Relaxed structures from a DFT study of a single Cu adatom on one layer of pseudomorphic Cu on Ta(110)

They can include metastable forms and reference structures, such as a clean host or a free molecule. Learned potentials proposed many of the starting structures, and made any amorphous part.

A clean slab (Cu16Ta48), relaxed in r2SCAN+rVV10 with the first 32 atoms held:
64
Lattice="11.4114 0 0 -3.8038 10.7588 0 0 0 22.5" pbc="T T F"
Ta 0 0 2
Ta 2.853 0 2
Ta 5.706 0 2
Ta 8.559 0 2
Ta -0.951 2.69 2
Ta 1.902 2.69 2
Ta 4.755 2.69 2
Ta 7.608 2.69 2
Ta -1.902 5.379 2
Ta 0.951 5.379 2
Ta 3.804 5.379 2
Ta 6.657 5.379 2
Ta -2.853 8.069 2
Ta 0 8.069 2
Ta 2.853 8.069 2
Ta 5.706 8.069 2
Ta 0.951 1.345 4.329
Ta 3.804 1.345 4.329
Ta 6.657 1.345 4.329
Ta 9.509 1.345 4.329
Ta 0 4.035 4.329
Ta 2.853 4.035 4.329
Ta 5.706 4.035 4.329
Ta 8.559 4.035 4.329
Ta -0.951 6.724 4.329
Ta 1.902 6.724 4.329
Ta 4.755 6.724 4.329
Ta 7.608 6.724 4.329
Ta -1.902 9.414 4.329
Ta 0.951 9.414 4.329
Ta 3.804 9.414 4.329
Ta 6.657 9.414 4.329
Ta 0 0 6.614
Ta 2.853 0 6.614
Ta 5.706 0 6.614
Ta 8.559 0 6.614
Ta -0.951 2.69 6.614
Ta 1.902 2.69 6.614
Ta 4.755 2.69 6.614
Ta 7.608 2.69 6.614
Ta -1.902 5.379 6.614
Ta 0.951 5.379 6.614
Ta 3.804 5.379 6.614
Ta 6.657 5.379 6.614
Ta -2.853 8.069 6.614
Ta 0 8.069 6.614
Ta 2.853 8.069 6.614
Ta 5.706 8.069 6.614
Cu 0.951 1.345 8.59
Cu 3.804 1.345 8.59
Cu 6.657 1.345 8.59
Cu 9.509 1.345 8.59
Cu 0 4.035 8.59
Cu 2.853 4.035 8.59
Cu 5.706 4.035 8.59
Cu 8.559 4.035 8.59
Cu -0.951 6.724 8.59
Cu 1.902 6.724 8.59
Cu 4.755 6.724 8.59
Cu 7.608 6.724 8.59
Cu -1.902 9.414 8.59
Cu 0.951 9.414 8.59
Cu 3.804 9.414 8.59
Cu 6.657 9.414 8.59

A clean slab (Cu16Ta48), relaxed in PBEsol with the first 32 atoms held:
64
Lattice="11.3674 0 0 -3.7891 10.7173 0 0 0 22.4132" pbc="T T F"
Ta 0 0 1.992
Ta 2.842 0 1.992
Ta 5.684 0 1.992
Ta 8.525 0 1.992
Ta -0.947 2.679 1.992
Ta 1.895 2.679 1.992
Ta 4.736 2.679 1.992
Ta 7.578 2.679 1.992
Ta -1.895 5.359 1.992
Ta 0.947 5.359 1.992
Ta 3.789 5.359 1.992
Ta 6.631 5.359 1.992
Ta -2.842 8.038 1.992
Ta 0 8.038 1.992
Ta 2.842 8.038 1.992
Ta 5.684 8.038 1.992
Ta 0.947 1.34 4.313
Ta 3.789 1.34 4.313
Ta 6.631 1.34 4.313
Ta 9.473 1.34 4.313
Ta 0 4.019 4.313
Ta 2.842 4.019 4.313
Ta 5.684 4.019 4.313
Ta 8.525 4.019 4.313
Ta -0.947 6.698 4.313
Ta 1.895 6.698 4.313
Ta 4.736 6.698 4.313
Ta 7.578 6.698 4.313
Ta -1.895 9.378 4.313
Ta 0.947 9.378 4.313
Ta 3.789 9.378 4.313
Ta 6.631 9.378 4.313
Ta 0 0 6.585
Ta 2.842 0 6.585
Ta 5.684 0 6.585
Ta 8.525 0 6.585
Ta -0.947 2.679 6.585
Ta 1.895 2.679 6.585
Ta 4.736 2.679 6.585
Ta 7.578 2.679 6.585
Ta -1.895 5.359 6.585
Ta 0.947 5.359 6.585
Ta 3.789 5.359 6.585
Ta 6.631 5.359 6.585
Ta -2.842 8.038 6.585
Ta 0 8.038 6.585
Ta 2.842 8.038 6.585
Ta 5.684 8.038 6.585
Cu 0.947 1.34 8.56
Cu 3.789 1.34 8.56
Cu 6.631 1.34 8.56
Cu 9.473 1.34 8.56
Cu 0 4.019 8.56
Cu 2.842 4.019 8.56
Cu 5.684 4.019 8.56
Cu 8.525 4.019 8.56
Cu -0.947 6.698 8.56
Cu 1.895 6.698 8.56
Cu 4.736 6.698 8.56
Cu 7.578 6.698 8.56
Cu -1.895 9.378 8.56
Cu 0.947 9.378 8.56
Cu 3.789 9.378 8.56
Cu 6.631 9.378 8.56

A clean slab (Cu16Ta48), relaxed in RPBE with the first 32 atoms held:
64
Lattice="11.5673 0 0 -3.8558 10.9058 0 0 0 22.8073" pbc="T T F"
Ta 0 0 2.027
Ta 2.892 0 2.027
Ta 5.784 0 2.027
Ta 8.675 0 2.027
Ta -0.964 2.726 2.027
Ta 1.928 2.726 2.027
Ta 4.82 2.726 2.027
Ta 7.712 2.726 2.027
Ta -1.928 5.453 2.027
Ta 0.964 5.453 2.027
Ta 3.856 5.453 2.027
Ta 6.748 5.453 2.027
Ta -2.892 8.179 2.027
Ta 0 8.179 2.027
Ta 2.892 8.179 2.027
Ta 5.784 8.179 2.027
Ta 0.964 1.363 4.388
Ta 3.856 1.363 4.388
Ta 6.748 1.363 4.388
Ta 9.639 1.363 4.388
Ta 0 4.09 4.388
Ta 2.892 4.09 4.388
Ta 5.784 4.09 4.388
Ta 8.675 4.09 4.388
Ta -0.964 6.816 4.388
Ta 1.928 6.816 4.388
Ta 4.82 6.816 4.388
Ta 7.712 6.816 4.388
Ta -1.928 9.543 4.388
Ta 0.964 9.543 4.388
Ta 3.856 9.543 4.388
Ta 6.748 9.543 4.388
Ta 0 0 6.698
Ta 2.892 0 6.698
Ta 5.784 0 6.698
Ta 8.675 0 6.698
Ta -0.964 2.726 6.698
Ta 1.928 2.726 6.698
Ta 4.82 2.726 6.698
Ta 7.712 2.726 6.698
Ta -1.928 5.453 6.698
Ta 0.964 5.453 6.698
Ta 3.856 5.453 6.698
Ta 6.748 5.453 6.698
Ta -2.892 8.179 6.698
Ta 0 8.179 6.698
Ta 2.892 8.179 6.698
Ta 5.784 8.179 6.698
Cu 0.964 1.363 8.738
Cu 3.856 1.363 8.738
Cu 6.748 1.363 8.738
Cu 9.639 1.363 8.738
Cu 0 4.09 8.738
Cu 2.892 4.09 8.738
Cu 5.784 4.09 8.738
Cu 8.675 4.09 8.738
Cu -0.964 6.816 8.738
Cu 1.928 6.816 8.738
Cu 4.82 6.816 8.738
Cu 7.712 6.816 8.738
Cu -1.928 9.543 8.738
Cu 0.964 9.543 8.738
Cu 3.856 9.543 8.738
Cu 6.748 9.543 8.738
